Relaxed structures from a DFT study of acetic acid adsorbed on bare InP(110)

They can include metastable forms and reference structures, such as a clean host or a free molecule. Learned potentials proposed many of the starting structures, and made any amorphous part.

A slab (2 C, 4 H, 30 In, 2 O and 30 P atoms), relaxed in r2SCAN+rVV10 with the first 24 atoms held:
68
Lattice="12.4857 0 0 0 11.7716 0 0 0 30" pbc="T T F"
P 2.082 1.655 5
P 6.243 1.657 5.001
P 10.404 1.655 5
P 2.081 7.543 5.002
P 6.243 7.545 5.001
P 10.405 7.543 5.002
In 0 0.414 5.651
In 4.163 0.413 5.651
In 8.323 0.413 5.651
In 0 6.3 5.651
In 4.162 6.301 5.651
In 8.323 6.301 5.651
In 2.083 2.927 7.23
In 6.243 2.928 7.231
In 10.403 2.927 7.23
In 2.08 8.813 7.234
In 6.243 8.815 7.232
In 10.406 8.813 7.234
P 0 4.403 7.308
P 4.162 4.407 7.311
P 8.323 4.407 7.311
P 0 10.293 7.313
P 4.161 10.292 7.313
P 8.325 10.292 7.313
In -0.001 0.02 9.384
In 4.163 0.013 9.386
In 8.323 0.007 9.392
P 2.082 1.513 9.4
P 6.245 1.508 9.389
P 10.401 1.512 9.393
In 0.004 5.888 9.393
In 4.162 5.904 9.384
In 8.323 5.893 9.393
P 2.078 7.394 9.386
P 6.247 7.394 9.39
P 10.406 7.388 9.39
P 4.167 4.438 11.449
P 0 10.286 11.448
P 4.169 10.268 11.447
In 6.226 2.945 11.531
In 10.409 2.936 11.546
In 2.105 2.957 11.547
P 0.006 4.412 11.488
P 8.323 4.406 11.478
In 10.401 8.812 11.542
P 8.313 10.282 11.466
In 2.082 8.799 11.552
In 6.24 8.778 11.571
In 4.183 0.372 13.105
In 8.325 0.407 13.114
In 12.444 0.379 13.123
In 0.017 6.323 13.141
In 8.324 6.306 13.136
In 4.148 6.196 13.281
P 2.076 1.586 13.736
P 6.239 1.648 13.76
P 10.396 1.658 13.784
P 6.242 7.524 13.801
P 10.406 7.548 13.777
P 2.084 7.571 13.776
O 3.785 4.582 14.816
H 3.013 2.593 15.576
C 4.26 3.991 15.786
H 6.315 3.872 16.113
O 3.713 2.882 16.225
H 5.642 5.491 16.391
C 5.47 4.427 16.531
H 5.391 4.17 17.585

A slab (2 C, 4 H, 30 In, 2 O and 30 P atoms), relaxed in r2SCAN+rVV10 with the first 24 atoms held:
68
Lattice="12.4857 0 0 0 11.7716 0 0 0 30" pbc="T T F"
P 2.082 1.655 5
P 6.243 1.657 5.001
P 10.404 1.655 5
P 2.081 7.543 5.002
P 6.243 7.545 5.001
P 10.405 7.543 5.002
In 0 0.414 5.651
In 4.163 0.413 5.651
In 8.323 0.413 5.651
In 0 6.3 5.651
In 4.162 6.301 5.651
In 8.323 6.301 5.651
In 2.083 2.927 7.23
In 6.243 2.928 7.231
In 10.403 2.927 7.23
In 2.08 8.813 7.234
In 6.243 8.815 7.232
In 10.406 8.813 7.234
P 0 4.403 7.308
P 4.162 4.407 7.311
P 8.323 4.407 7.311
P 0 10.293 7.313
P 4.161 10.292 7.313
P 8.325 10.292 7.313
In -0.001 0.014 9.386
In 4.163 0.019 9.384
In 8.325 0.007 9.392
P 2.081 1.513 9.4
P 6.246 1.512 9.393
P 10.402 1.509 9.389
In 0 5.9 9.382
In 4.159 5.892 9.396
In 8.324 5.893 9.393
P 2.083 7.394 9.387
P 6.243 7.389 9.389
P 10.402 7.392 9.391
P 12.481 4.438 11.45
P 4.162 10.284 11.448
P 12.479 10.269 11.447
In 6.239 2.936 11.546
In 10.422 2.946 11.532
In 2.058 2.958 11.545
P 4.157 4.413 11.489
P 8.324 4.406 11.478
In 6.247 8.812 11.542
P 8.336 10.282 11.467
In 2.079 8.798 11.552
In 10.409 8.777 11.572
In 4.205 0.378 13.121
In 8.324 0.407 13.114
In 12.465 0.372 13.106
In 4.144 6.323 13.142
In 8.324 6.307 13.136
In 0.014 6.196 13.281
P 2.088 1.586 13.733
P 10.41 1.649 13.761
P 6.253 1.657 13.784
P 6.242 7.549 13.777
P 10.406 7.525 13.802
P 2.077 7.572 13.777
O 0.376 4.583 14.819
H 1.163 2.594 15.57
C 12.395 3.986 15.79
H 10.339 3.866 16.116
O 0.465 2.879 16.224
H 11.017 5.479 16.421
C 11.186 4.412 16.542
H 11.266 4.137 17.591

A slab (2 C, 4 H, 30 In, 2 O and 30 P atoms), relaxed in r2SCAN+rVV10 with the first 24 atoms held:
68
Lattice="12.4857 0 0 0 11.7716 0 0 0 30" pbc="T T F"
P 2.082 1.655 5
P 6.243 1.657 5.001
P 10.404 1.655 5
P 2.081 7.543 5.002
P 6.243 7.545 5.001
P 10.405 7.543 5.002
In 0 0.414 5.651
In 4.163 0.413 5.651
In 8.323 0.413 5.651
In 0 6.3 5.651
In 4.162 6.301 5.651
In 8.323 6.301 5.651
In 2.083 2.927 7.23
In 6.243 2.928 7.231
In 10.403 2.927 7.23
In 2.08 8.813 7.234
In 6.243 8.815 7.232
In 10.406 8.813 7.234
P 0 4.403 7.308
P 4.162 4.407 7.311
P 8.323 4.407 7.311
P 0 10.293 7.313
P 4.161 10.292 7.313
P 8.325 10.292 7.313
In 0.004 0.009 9.395
In 4.165 0.022 9.379
In 8.322 0.007 9.394
P 2.08 1.512 9.389
P 6.248 1.513 9.391
P 10.405 1.504 9.389
In 4.165 5.897 9.388
In 8.321 5.893 9.392
In 12.484 5.897 9.383
P 2.08 7.392 9.397
P 6.245 7.395 9.393
P 10.403 7.394 9.393
P 4.17 10.317 11.432
In 10.398 2.926 11.542
P 0.001 4.394 11.451
P 4.168 4.392 11.46
P 8.314 4.399 11.468
In 2.105 8.842 11.536
In 6.23 8.828 11.544
In 10.407 8.82 11.545
P 0.005 10.295 11.483
P 8.323 10.293 11.479
In 2.087 2.915 11.556
In 6.239 2.898 11.572
In 0.003 0.432 13.133
In 8.316 0.418 13.144
In 4.205 6.274 13.118
In 8.32 6.296 13.118
In 12.442 6.268 13.116
In 4.163 0.294 13.262
P 2.079 7.469 13.722
P 6.236 1.643 13.798
P 2.086 1.661 13.775
P 10.401 1.663 13.778
P 6.25 7.55 13.784
P 10.398 7.543 13.783
O 3.866 10.414 14.78
H 2.45 8.768 15.483
C 3.342 10.389 15.897
O 2.575 9.393 16.263
H 2.884 0.543 16.584
H 4.539 0.044 16.904
C 3.505 11.472 16.904
H 3.195 11.15 17.894

A slab (2 C, 4 H, 30 In, 2 O and 30 P atoms), relaxed in r2SCAN+rVV10 with the first 24 atoms held:
68
Lattice="12.4857 0 0 0 11.7716 0 0 0 30" pbc="T T F"
P 2.082 1.655 5
P 6.243 1.657 5.001
P 10.404 1.655 5
P 2.081 7.543 5.002
P 6.243 7.545 5.001
P 10.405 7.543 5.002
In 0 0.414 5.651
In 4.163 0.413 5.651
In 8.323 0.413 5.651
In 0 6.3 5.651
In 4.162 6.301 5.651
In 8.323 6.301 5.651
In 2.083 2.927 7.23
In 6.243 2.928 7.231
In 10.403 2.927 7.23
In 2.08 8.813 7.234
In 6.243 8.815 7.232
In 10.406 8.813 7.234
P 0 4.403 7.308
P 4.162 4.407 7.311
P 8.323 4.407 7.311
P 0 10.293 7.313
P 4.161 10.292 7.313
P 8.325 10.292 7.313
In 0.003 0.009 9.395
In 4.165 0.021 9.381
In 8.322 0.007 9.394
P 2.08 1.512 9.388
P 6.247 1.512 9.391
P 10.404 1.504 9.389
In 4.165 5.897 9.388
In 8.32 5.893 9.392
In 12.483 5.898 9.382
P 2.08 7.393 9.397
P 6.245 7.395 9.393
P 10.402 7.394 9.393
P -0.001 4.395 11.45
P 4.169 10.317 11.435
In 10.396 2.926 11.541
P 4.167 4.393 11.459
P 8.312 4.399 11.468
In 2.104 8.841 11.536
In 6.229 8.828 11.544
In 10.406 8.82 11.545
P 0.004 10.295 11.483
P 8.322 10.294 11.48
In 2.086 2.916 11.554
In 6.238 2.898 11.572
In 0.002 0.433 13.132
In 8.314 0.418 13.145
In 4.205 6.274 13.117
In 8.32 6.296 13.118
In 12.441 6.268 13.115
In 4.16 0.295 13.265
P 2.079 7.468 13.721
P 6.234 1.643 13.799
P 2.083 1.664 13.771
P 10.4 1.663 13.778
P 10.397 7.543 13.783
P 6.249 7.55 13.784
O 3.853 10.427 14.792
H 2.43 8.776 15.477
C 3.31 10.402 15.901
O 2.543 9.404 16.257
H 2.829 0.557 16.569
H 4.48 0.067 16.926
C 3.448 11.49 16.906
H 3.118 11.173 17.89

A slab (30 In and 30 P atoms), relaxed in r2SCAN+rVV10 with the first 24 atoms held:
60
Lattice="12.4857 0 0 0 11.7716 0 0 0 26" pbc="T T F"
P 2.082 1.655 5
P 6.243 1.657 5.001
P 10.404 1.655 5
P 2.081 7.543 5.002
P 6.243 7.545 5.001
P 10.405 7.543 5.002
In 0 0.414 5.651
In 4.163 0.413 5.651
In 8.323 0.413 5.651
In 0 6.3 5.651
In 4.162 6.301 5.651
In 8.323 6.301 5.651
In 2.083 2.927 7.23
In 6.243 2.928 7.231
In 10.403 2.927 7.23
In 2.08 8.813 7.234
In 6.243 8.815 7.232
In 10.406 8.813 7.234
P 0 4.403 7.308
P 4.162 4.407 7.311
P 8.323 4.407 7.311
P 0 10.293 7.313
P 4.161 10.292 7.313
P 8.325 10.292 7.313
In 0.002 0.012 9.391
In 4.162 0.011 9.391
In 8.324 0.01 9.392
P 2.082 1.51 9.389
P 6.244 1.509 9.389
P 10.405 1.508 9.389
In 0.001 5.891 9.389
In 4.162 5.896 9.392
In 8.325 5.894 9.391
P 2.08 7.392 9.389
P 6.244 7.392 9.388
P 10.406 7.391 9.389
In 2.085 2.928 11.547
In 6.243 2.928 11.545
In 10.408 2.928 11.546
P 0.003 4.406 11.47
P 4.163 4.409 11.472
P 8.325 4.405 11.469
In 2.083 8.809 11.547
In 6.244 8.807 11.545
In 10.406 8.81 11.545
P 0.001 10.288 11.467
P 4.165 10.287 11.467
P 8.325 10.288 11.469
In 4.165 0.411 13.125
In 8.325 0.414 13.126
In 12.484 0.412 13.125
In 0.002 6.303 13.129
In 4.163 6.304 13.135
In 8.326 6.3 13.129
P 2.082 1.651 13.774
P 6.244 1.657 13.775
P 10.406 1.657 13.777
P 2.082 7.546 13.782
P 6.247 7.543 13.782
P 10.406 7.542 13.778
